Relaxed point defects in CdAl2Te4 (I-4)

Each is one defect in a periodic cell, named by the atoms that it adds and removes. Nearby atoms may have rearranged, and its site needn't be the most stable one. Unless it was free, the lattice is the bulk crystal's, which may come from another functional.

One Te vacancy (Al16Cd8Te31, charge +2), relaxed in r2SCAN+rVV10:
55
Lattice="-12.3846 0 0 0 -12.3846 0 -6.1923 -6.1923 11.783" pbc="T T T"
Al -3.132 -9.325 0.038
Al -9.237 -3.134 0.047
Al -3.133 -3.149 0.023
Cd -6.106 -0.089 0.073
Te -1.705 -7.701 1.547
Te -7.88 -1.581 1.648
Te -4.468 -10.847 1.681
Te -7.911 -7.77 1.652
Te -4.495 -4.659 1.668
Te -10.644 -4.636 1.673
Te -1.748 -1.614 1.673
Al -6.175 -9.319 2.963
Al -12.359 -3.104 2.958
Al -6.195 -3.118 2.958
Al -12.841 -8.931 3.414
Te -10.866 -13.714 4.209
Te -7.763 -10.98 4.233
Te -4.698 -13.793 4.281
Te -13.942 -11.05 4.286
Te -10.858 -7.595 4.313
Te -4.689 -7.576 4.253
Te -13.887 -4.786 4.282
Te -7.71 -4.806 4.286
Cd -9.279 -15.428 5.833
Al -12.336 -12.397 5.936
Al -6.235 -12.386 5.873
Cd -3.155 -9.269 5.907
Al -6.194 -6.196 5.91
Al -12.37 -6.128 5.944
Cd -3.102 -3.095 5.883
Cd -9.266 -9.332 5.953
Te -13.779 -13.914 7.515
Te -7.584 -13.916 7.523
Te -4.853 -10.837 7.497
Te -13.757 -7.732 7.503
Te -7.578 -7.718 7.543
Te -4.797 -4.66 7.52
Te -10.956 -4.598 7.512
Te -10.988 -10.861 7.564
Al -15.485 -12.338 8.747
Al -15.479 -6.195 8.764
Al -9.286 -6.161 8.805
Al -9.276 -12.401 8.85
Te -13.838 -17.013 10.122
Te -16.976 -14.088 10.103
Te -13.968 -10.695 10.143
Te -16.887 -7.935 10.144
Te -10.768 -7.891 10.146
Te -7.756 -16.845 10.166
Te -10.8 -14.09 10.186
Te -7.769 -10.693 10.178
Al -14.998 -15.136 11.362
Cd -6.546 -6.623 11.409
Cd -18.483 -12.319 11.762
Cd -12.363 -12.345 11.773

One Te vacancy (Al16Cd8Te31, charge -2), relaxed in r2SCAN+rVV10:
55
Lattice="-12.3846 0 0 0 -12.3846 0 -6.1923 -6.1923 11.783" pbc="T T T"
Cd -12.382 -6.317 0.008
Al -3.058 -3.084 0.034
Al -9.395 -3.015 0.01
Cd -11.195 -11.024 0.861
Te -7.966 -7.88 1.526
Te -1.585 -1.529 1.456
Te -4.527 -10.826 1.588
Te -1.755 -7.822 1.64
Te -10.71 -4.639 1.622
Te -4.513 -4.641 1.592
Te -7.854 -1.578 1.608
Al -12.56 -9.74 2.738
Al -6.231 -9.297 2.879
Al -12.468 -3.087 2.85
Al -6.184 -3.116 2.924
Te -11.086 -7.874 4.149
Te -10.949 -13.741 4.187
Te -7.749 -10.973 4.249
Te -4.724 -7.599 4.235
Te -7.713 -4.824 4.228
Te -4.703 -13.799 4.282
Te -13.883 -4.801 4.286
Te -14.141 -11.111 4.373
Al -12.38 -6.318 5.838
Cd -9.314 -3.056 5.767
Al -12.453 -12.392 5.883
Al -6.239 -12.379 5.898
Cd -3.175 -9.267 5.912
Cd -9.331 -9.239 5.857
Al -6.202 -6.205 5.897
Cd -15.48 -3.111 5.897
Te -10.859 -4.791 7.383
Te -7.614 -13.96 7.492
Te -13.817 -13.889 7.544
Te -10.993 -10.893 7.487
Te -13.827 -7.756 7.527
Te -7.561 -7.758 7.519
Te -4.778 -4.702 7.515
Te -4.886 -10.815 7.552
Al -9.308 -12.423 8.819
Al -15.531 -12.333 8.825
Al -15.447 -6.191 8.915
Al -9.167 -6.17 8.904
Te -13.742 -16.848 9.926
Te -16.918 -14.088 10.134
Te -10.849 -14.086 10.133
Te -10.75 -7.905 10.126
Te -7.797 -10.768 10.19
Te -14.048 -10.617 10.173
Te -7.684 -16.96 10.338
Te -17.053 -7.396 10.607
Al -15.435 -15.788 11.656
Al -9.292 -15.494 11.736
Cd -12.387 -6.202 11.689
Cd -12.469 -12.396 11.771

One Te vacancy (Al16Cd8Te31, charge +1, atomic moments summing to 0.4 μB), relaxed in r2SCAN+rVV10:
55
Lattice="-12.3846 0 0 0 -12.3846 0 -6.1923 -6.1923 11.783" pbc="T T T"
Al -3.108 -9.289 0.036
Al -3.127 -3.159 0.018
Al -9.236 -3.141 0.039
Cd -6.103 -0.081 0.078
Te -1.742 -7.679 1.536
Te -10.652 -4.641 1.648
Te -7.883 -1.583 1.644
Te -4.46 -10.833 1.666
Te -7.904 -7.773 1.651
Te -4.499 -4.648 1.678
Te -1.736 -1.625 1.663
Al -6.171 -9.325 2.963
Al -12.343 -3.108 2.962
Al -6.192 -3.105 2.97
Al -13.186 -8.572 3.851
Te -10.854 -13.731 4.227
Te -13.897 -11.081 4.218
Te -7.747 -10.992 4.24
Te -10.78 -7.601 4.241
Te -4.675 -13.792 4.285
Te -4.695 -7.597 4.272
Te -13.858 -4.802 4.278
Te -7.704 -4.801 4.29
Cd -9.29 -15.452 5.855
Al -12.374 -12.384 5.904
Al -6.219 -12.391 5.88
Cd -9.282 -9.311 5.922
Cd -3.076 -9.319 5.854
Al -12.321 -6.229 5.877
Al -6.195 -6.205 5.915
Cd -15.458 -3.111 5.874
Te -13.782 -13.915 7.521
Te -7.582 -13.92 7.524
Te -10.988 -10.867 7.535
Te -4.839 -10.829 7.483
Te -13.741 -7.748 7.526
Te -7.585 -7.719 7.547
Te -4.785 -4.666 7.514
Te -10.979 -4.639 7.492
Al -15.496 -12.342 8.747
Al -9.287 -12.397 8.836
Al -15.459 -6.205 8.754
Al -9.295 -6.16 8.805
Te -13.832 -17.022 10.114
Te -16.975 -14.088 10.108
Te -13.958 -10.707 10.143
Te -16.879 -7.933 10.136
Te -7.76 -16.848 10.155
Te -10.807 -14.096 10.16
Te -7.771 -10.695 10.16
Te -10.773 -7.896 10.154
Al -14.969 -15.116 11.336
Cd -6.551 -6.625 11.39
Cd -18.532 -12.362 11.781
Cd -12.344 -12.355 11.777

One Te vacancy (Al16Cd8Te31, charge -1, atomic moments summing to 0.4 μB), relaxed in r2SCAN+rVV10:
55
Lattice="-12.3846 0 0 0 -12.3846 0 -6.1923 -6.1923 11.783" pbc="T T T"
Al -3.053 -3.074 0.026
Al -9.394 -3.014 0.042
Cd -11.36 -11.178 0.691
Te -1.582 -1.525 1.475
Te -4.519 -10.828 1.601
Te -7.987 -7.875 1.567
Te -1.712 -7.825 1.621
Te -10.709 -4.64 1.638
Te -4.503 -4.644 1.587
Te -7.848 -1.584 1.626
Al -12.447 -9.606 2.728
Al -6.234 -9.322 2.9
Al -12.465 -3.091 2.873
Al -6.167 -3.121 2.935
Te -10.923 -13.761 4.197
Te -11 -7.823 4.165
Te -4.72 -7.609 4.222
Te -7.705 -4.814 4.245
Te -4.685 -13.79 4.277
Te -14.012 -11.084 4.278
Te -7.758 -10.993 4.255
Te -13.898 -4.816 4.275
Cd -3.136 -9.299 5.842
Al -12.402 -6.317 5.845
Cd -9.326 -3.082 5.803
Al -12.419 -12.4 5.878
Al -6.24 -12.401 5.896
Cd -9.304 -9.266 5.893
Al -6.196 -6.213 5.891
Cd -3.093 -3.114 5.886
Te -10.91 -4.796 7.42
Te -7.625 -13.959 7.503
Te -13.8 -13.903 7.532
Te -11.001 -10.888 7.499
Te -4.845 -10.832 7.513
Te -13.844 -7.77 7.523
Te -7.547 -7.754 7.53
Te -4.788 -4.693 7.506
Al -15.512 -12.352 8.81
Al -9.315 -12.418 8.829
Al -15.476 -6.191 8.887
Al -9.18 -6.185 8.9
Te -13.83 -16.865 10.03
Te -16.974 -14.088 10.119
Te -10.76 -7.909 10.127
Te -10.859 -14.081 10.154
Te -7.793 -10.741 10.166
Te -14.073 -10.623 10.185
Te -7.699 -16.946 10.323
Te -17.075 -7.398 10.606
Al -15.492 -15.659 11.678
Al -9.303 -15.496 11.743
Cd -12.368 -6.225 11.722
Cd -12.478 -12.383 11.775
Cd -6.196 -12.445 11.778

One Al vacancy (Al15Cd8Te32, charge -3), relaxed in r2SCAN+rVV10:
55
Lattice="-12.3846 0 0 0 -12.3846 0 -6.1923 -6.1923 11.783" pbc="T T T"
Al -9.323 -9.299 0
Al -3.108 -9.252 0.011
Cd -0.001 -6.19 0.004
Al -9.288 -3.123 0.017
Al -3.076 -3.093 0.002
Cd -12.395 -12.377 0.052
Te -4.467 -10.816 1.642
Te -7.86 -7.784 1.589
Te -1.697 -7.747 1.621
Te -10.669 -4.658 1.625
Te -4.523 -4.618 1.598
Te -7.895 -1.573 1.629
Te -1.676 -1.618 1.643
Te -10.699 -10.789 1.651
Al -12.47 -9.317 3.025
Al -6.186 -9.304 2.952
Al -12.291 -3.09 3.016
Al -6.194 -3.091 2.955
Te -4.677 -13.806 4.285
Te -11.053 -13.729 4.346
Te -7.719 -10.953 4.286
Te -10.868 -7.583 4.275
Te -4.688 -7.605 4.288
Te -13.909 -4.796 4.279
Te -7.705 -4.777 4.294
Te -13.71 -11.045 4.38
Cd -9.373 -15.341 5.753
Cd -3.026 -9.425 5.752
Al -6.201 -12.386 5.895
Al -12.394 -6.2 5.897
Al -6.193 -6.193 5.901
Cd -15.359 -15.402 5.993
Cd -9.405 -9.344 5.998
Te -13.752 -13.753 7.447
Te -11.016 -11.01 7.426
Te -7.588 -13.923 7.5
Te -4.802 -10.859 7.5
Te -13.804 -7.744 7.496
Te -7.596 -7.709 7.514
Te -10.964 -4.663 7.484
Te -4.772 -4.677 7.496
Al -9.288 -12.28 8.744
Al -15.49 -12.491 8.758
Al -15.462 -6.201 8.812
Al -9.304 -6.189 8.817
Te -13.972 -16.864 10.148
Te -10.757 -14.046 10.127
Te -14.028 -10.706 10.13
Te -7.796 -16.892 10.183
Te -17.048 -14.101 10.176
Te -7.741 -10.675 10.177
Te -16.981 -7.86 10.193
Te -10.805 -7.892 10.158
Cd -12.394 -12.378 11.698
Cd -12.383 -18.562 11.779

One Al vacancy (Al15Cd8Te32, charge -2, atomic moments summing to 0.6 μB), relaxed in r2SCAN+rVV10:
55
Lattice="-12.3846 0 0 0 -12.3846 0 -6.1923 -6.1923 11.783" pbc="T T T"
Cd -12.389 -12.373 0.032
Al -3.11 -9.258 0.005
Cd -0.009 -6.181 0.007
Al -9.29 -3.118 0.009
Al -3.081 -3.093 0.013
Te -10.704 -10.789 1.649
Te -4.469 -10.821 1.638
Te -7.869 -7.78 1.592
Te -1.698 -7.758 1.624
Te -10.692 -4.618 1.637
Te -4.518 -4.62 1.61
Te -7.909 -1.576 1.642
Te -1.681 -1.589 1.648
Al -6.191 -9.301 2.942
Al -12.447 -9.302 3.028
Al -12.332 -3.068 3.041
Al -6.191 -3.091 2.959
Te -4.673 -13.796 4.282
Te -7.718 -10.963 4.278
Te -10.857 -7.56 4.265
Te -4.691 -7.595 4.271
Te -13.915 -4.792 4.284
Te -7.702 -4.796 4.277
Te -10.973 -13.728 4.377
Te -13.657 -11.021 4.467
Cd -9.33 -15.414 5.795
Cd -3.06 -9.394 5.753
Al -6.196 -12.384 5.894
Al -12.393 -6.197 5.897
Al -6.194 -6.199 5.904
Cd -15.404 -15.428 5.986
Cd -9.363 -9.31 5.956
Te -13.754 -13.79 7.423
Te -11.02 -11.008 7.36
Te -7.581 -13.927 7.502
Te -4.804 -10.85 7.497
Te -13.808 -7.74 7.49
Te -7.592 -7.722 7.522
Te -10.977 -4.665 7.5
Te -4.787 -4.682 7.511
Al -15.476 -12.465 8.738
Al -9.295 -12.322 8.738
Al -15.466 -6.202 8.818
Al -9.309 -6.2 8.817
Te -10.779 -14.056 10.124
Te -14.012 -10.704 10.127
Te -10.817 -7.915 10.15
Te -13.97 -16.87 10.153
Te -7.804 -16.897 10.174
Te -17.021 -14.071 10.175
Te -7.773 -10.683 10.164
Te -16.988 -7.87 10.181
Cd -12.393 -12.378 11.713
Cd -12.393 -18.574 11.781
Al -15.512 -15.488 11.782

One interstitial Te atom (Al16Cd8Te33, charge -2), relaxed in r2SCAN+rVV10:
57
Lattice="-12.3846 0 0 0 -12.3846 0 -6.1923 -6.1923 11.783" pbc="T T T"
Al -9.349 -9.289 0.033
Cd -0.015 -0.043 0.017
Al -9.371 -3.017 0.143
Cd -6.047 -6.143 0.152
Te -5.703 -2.35 0.24
Cd -6.794 -12.228 0.398
Te -1.777 -1.655 1.506
Te -4.573 -10.869 1.583
Te -7.884 -7.8 1.628
Te -10.802 -4.681 1.619
Te -10.713 -10.827 1.676
Te -1.694 -7.879 1.653
Te -4.086 -5.025 1.818
Te -8.521 -1.453 2.011
Al -5.983 -3.153 2.671
Al -12.5 -3.14 2.894
Al -12.402 -9.343 3.013
Al -6.183 -9.319 2.958
Te -7.564 -4.746 4.065
Te -4.676 -13.772 4.22
Te -4.531 -7.702 4.196
Te -11.109 -13.778 4.298
Te -13.967 -11.009 4.322
Te -10.895 -7.62 4.33
Te -7.722 -10.92 4.371
Te -13.901 -4.815 4.376
Al -5.993 -6.117 5.649
Cd -9.228 -3.05 5.589
Cd -3.095 -15.394 5.869
Al -6.179 -12.418 5.876
Al -12.534 -12.452 5.996
Cd -15.466 -9.299 6.001
Al -12.329 -6.169 5.985
Cd -9.294 -9.194 6.07
Te -7.308 -7.592 7.276
Te -7.611 -13.979 7.421
Te -4.755 -4.646 7.44
Te -10.841 -4.528 7.384
Te -11.014 -10.966 7.503
Te -4.815 -10.907 7.544
Te -13.751 -7.706 7.609
Te -13.863 -13.946 7.658
Al -8.973 -5.989 8.535
Al -9.292 -12.478 8.802
Al -15.526 -6.201 8.833
Al -15.57 -12.419 8.955
Te -10.275 -7.908 9.39
Te -7.798 -10.786 10.114
Te -17.039 -7.915 10.136
Te -14.025 -16.856 10.15
Te -7.667 -16.793 10.19
Te -17.098 -14.151 10.188
Te -10.835 -14.113 10.17
Te -14.068 -10.766 10.323
Al -9.46 -9.382 11.672
Al -9.327 -15.533 11.78
Cd -6.297 -12.449 11.78

One interstitial Te atom (Al16Cd8Te33, charge -1, atomic moments summing to 0.5 μB), relaxed in r2SCAN+rVV10:
57
Lattice="-12.3846 0 0 0 -12.3846 0 -6.1923 -6.1923 11.783" pbc="T T T"
Al -9.353 -9.276 0.028
Al -3.14 -9.301 0.012
Cd -0.062 -6.285 0.021
Cd -0.033 -0.049 0.011
Cd -6.115 -6.176 0.086
Al -9.369 -3.07 0.108
Te -5.703 -2.158 0.068
Cd -6.789 -12.055 0.468
Te -1.769 -1.656 1.542
Te -4.537 -10.816 1.645
Te -7.901 -7.78 1.636
Te -10.771 -4.697 1.635
Te -10.714 -10.836 1.656
Te -1.7 -7.851 1.671
Te -4.226 -4.968 1.774
Te -8.383 -1.544 2.002
Al -6.047 -3.087 2.632
Al -12.477 -3.157 2.904
Al -12.401 -9.346 3.009
Al -6.174 -9.261 2.979
Te -7.569 -4.741 4.105
Te -4.676 -13.776 4.199
Te -11.049 -13.803 4.278
Te -13.96 -11.016 4.311
Te -7.692 -10.936 4.325
Te -4.553 -7.654 4.259
Te -10.893 -7.617 4.312
Te -13.913 -4.83 4.348
Al -6.055 -6.118 5.723
Cd -9.233 -3.09 5.657
Cd -3.126 -15.432 5.853
Al -6.17 -12.426 5.869
Al -12.502 -12.459 5.957
Cd -15.451 -9.306 5.996
Cd -9.285 -9.249 5.968
Al -12.358 -6.192 5.963
Te -7.415 -7.608 7.336
Te -7.588 -13.987 7.43
Te -10.905 -4.557 7.418
Te -10.983 -10.976 7.476
Te -4.815 -10.903 7.532
Te -4.77 -4.655 7.484
Te -13.862 -13.955 7.602
Te -13.737 -7.721 7.619
Al -9.046 -5.968 8.619
Al -9.265 -12.479 8.801
Al -15.508 -6.204 8.84
Al -15.563 -12.431 8.92
Te -10.227 -8.051 9.442
Te -14.026 -16.824 10.143
Te -7.686 -16.784 10.209
Te -17.091 -14.151 10.174
Te -10.831 -14.11 10.154
Te -7.76 -10.822 10.15
Te -17.024 -7.909 10.153
Te -14.058 -10.756 10.268
Al -9.397 -9.427 11.734

One interstitial Cd atom (Al16Cd9Te32, charge +2), loosely relaxed in r2SCAN+rVV10:
57
Lattice="-12.3846 0 0 0 -12.3846 0 -6.1923 -6.1923 11.783" pbc="T T T"
Te -1.472 -7.889 1.368
Te -4.701 -4.477 1.364
Te -10.65 -10.854 1.588
Te -4.467 -10.822 1.589
Te -7.913 -7.757 1.595
Te -10.638 -4.623 1.61
Te -1.701 -1.56 1.59
Te -7.905 -1.514 1.572
Al -6.243 -9.352 2.826
Al -12.312 -3.026 2.834
Cd -3.084 -6.167 2.871
Al -12.295 -9.355 2.973
Al -6.263 -3.006 2.964
Te -10.836 -13.754 4.222
Te -4.671 -13.734 4.211
Te -13.894 -11.014 4.208
Te -7.729 -10.989 4.227
Te -10.854 -7.564 4.22
Te -7.709 -4.789 4.214
Te -4.787 -7.765 4.419
Te -13.771 -4.593 4.438
Cd -9.284 -3.077 5.847
Al -12.361 -12.384 5.858
Al -6.202 -12.364 5.86
Cd -9.27 -9.271 5.85
Al -12.318 -6.257 5.936
Al -6.242 -6.114 5.922
Cd -3.196 -15.335 5.963
Cd -15.363 -9.398 5.95
Te -13.739 -13.892 7.506
Te -7.569 -13.916 7.475
Te -4.8 -10.862 7.494
Te -10.977 -10.84 7.466
Te -13.762 -7.727 7.525
Te -7.573 -7.719 7.49
Te -10.968 -4.654 7.484
Te -4.782 -4.657 7.508
Al -15.467 -12.376 8.783
Al -9.274 -12.375 8.752
Al -15.469 -6.189 8.826
Al -9.267 -6.179 8.781
Te -13.945 -16.858 10.111
Te -7.757 -16.869 10.103
Te -16.966 -14.098 10.09
Te -10.795 -14.076 10.075
Te -13.982 -10.653 10.098
Te -7.761 -10.668 10.077
Te -17.003 -7.886 10.122
Te -10.792 -7.867 10.089
Cd -12.517 -12.498 11.597
Cd -18.425 -12.26 11.603
Al -15.479 -15.498 11.747
Al -9.344 -15.53 11.676
Al -9.217 -9.217 11.668
Cd -12.37 -6.184 11.71
Cd -6.186 -6.178 11.728
Al -15.473 -9.262 11.752

One interstitial Al atom (Al17Cd8Te32, charge +3), relaxed in r2SCAN+rVV10:
57
Lattice="-12.3846 0 0 0 -12.3846 0 -6.1923 -6.1923 11.783" pbc="T T T"
Al -9.291 -9.258 0.004
Al -9.268 -3.05 0.01
Te -1.562 -7.756 1.454
Te -4.595 -4.554 1.46
Te -10.689 -10.782 1.623
Te -4.445 -10.792 1.61
Te -7.905 -7.71 1.635
Te -10.633 -4.617 1.641
Te -7.848 -1.525 1.608
Te -1.705 -1.531 1.606
Al -6.21 -9.302 2.817
Al -12.332 -3.025 2.82
Al -3.076 -6.156 2.918
Al -12.317 -9.301 3.034
Al -6.231 -3.004 3.029
Te -10.871 -13.772 4.235
Te -4.646 -13.7 4.223
Te -13.909 -10.983 4.226
Te -7.687 -10.914 4.243
Te -7.703 -4.771 4.25
Te -10.849 -7.527 4.252
Te -4.684 -7.652 4.395
Te -13.864 -4.655 4.406
Cd -9.29 -15.438 5.875
Al -12.367 -12.364 5.869
Al -6.187 -12.329 5.871
Cd -9.259 -9.238 5.875
Cd -3.223 -15.3 6.005
Cd -15.325 -9.376 6.003
Al -12.33 -6.269 5.977
Al -6.222 -6.043 5.968
Te -13.741 -13.877 7.521
Te -7.556 -13.89 7.477
Te -10.977 -10.815 7.466
Te -4.79 -10.826 7.511
Te -7.546 -7.684 7.506
Te -10.986 -4.635 7.5
Te -13.759 -7.708 7.593
Te -4.776 -4.614 7.575
Al -9.268 -12.347 8.743
Al -15.463 -12.351 8.814
Al -9.264 -6.155 8.808
Al -15.465 -6.158 8.889
Te -7.761 -16.82 10.134
Te -16.981 -14.061 10.129
Te -10.802 -14.041 10.068
Te -13.966 -10.625 10.131
Te -7.75 -10.629 10.057
Te -10.787 -7.862 10.128
Te -13.944 -16.819 10.162
Te -16.998 -7.864 10.172
Cd -12.513 -12.487 11.612
Cd -18.423 -12.184 11.6
Cd -12.36 -18.538 11.736
Cd -6.186 -18.523 11.749
Al -9.376 -15.484 11.683
Al -9.179 -9.204 11.681

One interstitial Al atom (Al17Cd8Te32, charge +2, atomic moments summing to 0.4 μB), relaxed in r2SCAN+rVV10:
57
Lattice="-12.3846 0 0 0 -12.3846 0 -6.1923 -6.1923 11.783" pbc="T T T"
Te -1.601 -7.754 1.468
Te -4.534 -4.583 1.525
Te -10.704 -10.77 1.586
Te -4.484 -10.809 1.62
Te -7.932 -7.743 1.617
Te -10.611 -4.573 1.625
Te -7.824 -1.555 1.571
Te -1.672 -1.5 1.623
Al -12.189 -2.876 2.849
Al -6.353 -9.432 2.851
Al -12.337 -9.276 2.993
Al -6.207 -3.039 3.004
Al -3.031 -6.179 3.175
Te -4.671 -13.706 4.233
Te -13.891 -10.965 4.236
Te -10.858 -7.521 4.238
Te -7.716 -4.765 4.25
Te -10.721 -13.617 4.253
Te -7.831 -11.066 4.256
Te -4.873 -7.8 4.347
Te -13.677 -4.466 4.374
Cd -9.281 -15.417 5.887
Al -12.34 -12.336 5.878
Al -6.22 -12.349 5.889
Cd -15.397 -9.332 5.941
Cd -9.279 -9.252 5.86
Al -12.328 -6.189 5.931
Al -6.237 -6.113 5.923
Cd -3.176 -15.323 5.954
Te -13.727 -13.878 7.503
Te -7.562 -13.893 7.533
Te -10.978 -10.799 7.511
Te -4.795 -10.827 7.499
Te -13.771 -7.677 7.51
Te -7.562 -7.709 7.501
Te -10.961 -4.632 7.512
Te -4.773 -4.642 7.498
Al -15.452 -12.349 8.785
Al -9.275 -12.342 8.788
Al -15.465 -6.156 8.843
Al -9.268 -6.18 8.809
Te -13.954 -16.821 10.134
Te -7.786 -16.833 10.133
Te -16.985 -14.039 10.108
Te -10.819 -14.045 10.091
Te -13.944 -10.648 10.12
Te -7.744 -10.628 10.095
Te -16.985 -7.857 10.144
Te -10.775 -7.88 10.153
Cd -12.359 -18.535 11.714
Cd -6.193 -18.529 11.724
Al -9.388 -15.49 11.712
Cd -12.479 -12.466 11.683
Cd -18.44 -12.207 11.656
Al -15.441 -9.25 11.749
Al -9.173 -9.215 11.741
Al -15.498 -15.445 11.75

Te in place of one Cd atom (Al16Cd7Te33, charge +1, atomic moments summing to 0.6 μB), relaxed in r2SCAN+rVV10:
56
Lattice="-12.3846 0 0 0 -12.3846 0 -6.1923 -6.1923 11.783" pbc="T T T"
Al -3.108 -9.297 0.001
Cd -6.148 -6.218 0.004
Al -9.243 -3.161 0.011
Te -12 -0.351 0.37
Te -4.505 -10.815 1.625
Te -7.878 -7.73 1.621
Te -1.72 -7.738 1.599
Te -10.742 -4.607 1.611
Te -4.504 -4.619 1.634
Te -7.915 -1.558 1.609
Te -1.9 -1.666 1.691
Te -10.506 -10.59 1.754
Al -6.196 -9.282 2.941
Al -6.206 -3.076 2.937
Al -12.427 -9.21 2.968
Al -12.453 -3.137 2.978
Te -10.926 -13.774 4.221
Te -13.91 -10.976 4.226
Te -4.692 -7.563 4.25
Te -7.722 -4.776 4.248
Te -4.678 -13.764 4.267
Te -7.687 -10.978 4.298
Te -10.876 -7.567 4.296
Te -13.939 -4.839 4.308
Cd -3.097 -9.263 5.837
Cd -9.309 -3.066 5.833
Cd -3.113 -15.473 5.886
Al -12.403 -12.37 5.877
Al -6.187 -12.38 5.929
Cd -9.288 -9.281 5.895
Al -12.375 -6.17 5.938
Al -6.214 -6.181 5.882
Te -13.776 -13.911 7.498
Te -7.602 -13.934 7.517
Te -10.999 -10.861 7.496
Te -4.761 -10.84 7.513
Te -13.777 -7.735 7.522
Te -7.593 -7.701 7.518
Te -4.824 -4.652 7.509
Te -10.968 -4.622 7.525
Al -15.45 -12.374 8.818
Al -9.306 -12.395 8.802
Al -15.465 -6.151 8.755
Al -9.277 -6.161 8.835
Te -16.932 -8.015 10.02
Te -13.979 -16.88 10.142
Te -10.803 -14.098 10.135
Te -17.011 -14.049 10.116
Te -7.799 -10.677 10.118
Te -10.839 -7.857 10.114
Te -7.734 -16.895 10.208
Te -13.916 -10.708 10.157
Al -15.437 -15.376 11.712
Cd -6.22 -12.376 11.742
Al -9.384 -9.334 11.704
Cd -12.392 -18.568 11.775

Te in place of one Al atom (Al15Cd8Te33, charge +3), relaxed in r2SCAN+rVV10:
56
Lattice="-12.3846 0 0 0 -12.3846 0 -6.1923 -6.1923 11.783" pbc="T T T"
Al -3.057 -9.274 0.016
Cd -6.161 -6.142 0.044
Al -3.092 -3.086 0.003
Al -9.396 -9.161 0.069
Cd -0.092 -6.092 0.066
Te -10.664 -10.835 1.616
Te -7.874 -7.733 1.635
Te -10.64 -4.614 1.61
Te -4.463 -4.589 1.65
Te -7.895 -1.552 1.584
Te -1.675 -1.528 1.574
Te -4.465 -10.798 1.651
Te -1.741 -7.733 1.677
Al -12.363 -3.07 2.839
Al -12.342 -9.24 2.857
Al -6.203 -9.272 2.966
Al -6.161 -3.07 2.963
Te -10.64 -13.735 4.052
Te -14.02 -10.946 4.085
Te -7.729 -4.791 4.198
Te -4.638 -13.77 4.303
Te -7.674 -10.999 4.289
Te -10.867 -7.597 4.253
Te -4.679 -7.567 4.259
Te -13.849 -4.688 4.266
Cd -9.239 -9.255 5.833
Te -12.439 -12.505 5.886
Al -6.166 -12.394 5.93
Cd -3.129 -9.245 5.912
Al -12.371 -6.163 5.852
Al -6.251 -6.205 5.857
Cd -3.16 -3.16 5.925
Cd -9.235 -3.131 5.879
Te -7.614 -13.902 7.52
Te -4.639 -10.991 7.529
Te -13.773 -7.674 7.489
Te -7.584 -7.737 7.512
Te -10.971 -4.656 7.484
Te -4.923 -4.651 7.496
Te -10.991 -10.768 7.601
Te -13.841 -14.509 8.066
Al -15.56 -6.171 8.682
Al -9.278 -6.188 8.793
Al -9.251 -12.407 8.907
Al -15.52 -12.565 9.017
Te -7.795 -16.866 10.139
Te -14.091 -16.715 10.065
Te -13.975 -10.758 10.14
Te -7.762 -10.621 10.122
Te -10.812 -7.923 10.095
Te -16.967 -7.849 10.119
Te -10.79 -14.057 10.222
Te -17.209 -14.096 10.263
Al -15.477 -9.296 11.722
Cd -6.182 -6.161 11.709
Cd -12.269 -6.2 11.77

Cd in place of one Te atom (Al16Cd9Te31, charge -2), relaxed in r2SCAN+rVV10:
56
Lattice="-12.3846 0 0 0 -12.3846 0 -6.1923 -6.1923 11.783" pbc="T T T"
Al -3.002 -9.319 0.03
Cd -12.376 -6.32 0.015
Al -3.144 -3.137 0.016
Al -9.111 -9.544 0.213
Cd -12.116 -0.141 0.207
Te -7.926 -1.538 1.531
Te -4.524 -10.793 1.609
Te -7.807 -7.68 1.627
Te -4.538 -4.645 1.641
Te -10.743 -4.549 1.574
Te -1.84 -1.582 1.606
Cd -10.627 -10.951 1.71
Te -1.622 -7.874 1.704
Al -6.168 -9.215 2.936
Al -6.247 -3.074 2.885
Al -12.46 -3.024 2.874
Al -12.273 -9.516 3.055
Te -4.736 -13.761 4.232
Te -10.949 -13.666 4.191
Te -7.73 -10.916 4.246
Te -4.659 -7.573 4.342
Te -10.931 -7.507 4.293
Te -13.885 -4.743 4.281
Te -7.751 -4.742 4.262
Te -14.082 -10.972 4.408
Cd -9.366 -15.386 5.82
Cd -9.341 -9.202 5.838
Cd -3.131 -15.444 5.852
Al -12.475 -12.353 5.904
Al -6.251 -12.394 5.883
Al -12.358 -6.114 5.93
Al -6.219 -6.143 5.895
Cd -15.56 -9.275 6.048
Te -7.599 -13.953 7.512
Te -13.797 -13.933 7.531
Te -10.964 -10.875 7.485
Te -13.754 -7.676 7.515
Te -7.606 -7.694 7.501
Te -10.943 -4.606 7.54
Te -4.791 -4.644 7.509
Te -4.857 -10.95 7.583
Al -9.276 -12.398 8.819
Al -15.461 -6.181 8.837
Al -15.526 -12.474 8.901
Al -9.261 -6.151 8.862
Te -13.872 -16.85 10.017
Te -16.999 -7.979 9.958
Te -13.978 -10.721 10.134
Te -10.797 -7.904 10.128
Te -10.737 -14.094 10.186
Te -7.786 -10.739 10.211
Te -7.706 -16.992 10.257
Te -16.881 -14.199 10.312
Cd -12.356 -12.388 11.734
Al -15.528 -9.266 11.688
Cd -12.386 -6.157 11.687
